Relaxed crystal structures

YZrO3 (C2), relaxed in r2SCAN:
{"group": "C2", "cell": {"a": 14.656, "b": 10.292, "c": 10.336, "beta": 134.8}, "sites": [["Y", "2a", 0, 0, 0], ["Y", "2a", 0, 0.4982, 0], ["Y", "4c", 0.0213, 0.2134, 0.7583], ["Y", "4c", 0.0207, 0.7142, 0.2826], ["Y", "4c", 0.2316, 0.9823, 0.461], ["Zr", "2b", 0, 0.4646, 0.5], ["Zr", "2b", 0, 0.968, 0.5], ["Zr", "4c", 0.2286, 0.4822, 0.9979], ["Zr", "4c", 0.2363, 0.7163, 0.7608], ["Zr", "4c", 0.2386, 0.215, 0.7173], ["O", "4c", 0.1135, 0.8464, 0.2172], ["O", "4c", 0.1161, 0.3515, 0.0067], ["O", "4c", 0.1187, 0.338, 0.4819], ["O", "4c", 0.1232, 0.1407, 0.2397], ["O", "4c", 0.1254, 0.5916, 0.5353], ["O", "4c", 0.1281, 0.6257, 0.9997], ["O", "4c", 0.1304, 0.086, 0.7255], ["O", "4c", 0.1304, 0.8399, 0.786], ["O", "4c", 0.1444, 0.5833, 0.2758], ["O", "4c", 0.1478, 0.8501, 0.5417], ["O", "4c", 0.1502, 0.0765, 0.0107], ["O", "4c", 0.1603, 0.3518, 0.7804]]}

ZrSnO3 (R3m), relaxed in r2SCAN:
{"group": "R3m", "cell": {"a": 5.916, "c": 7.268}, "sites": [["Zr", "3a", 0, 0, 0], ["Sn", "3a", 0, 0, 0.4296], ["O", "9b", 0.1801, 0.8199, 0.8847]]}

ZrSnO3 (R-3c), relaxed in r2SCAN:
{"group": "R-3c", "cell": {"a": 5.822, "c": 14.178}, "sites": [["Sn", "6a", 0, 0, 0.25], ["Zr", "6b", 0, 0, 0], ["O", "18e", 0.4199, 0, 0.25]]}
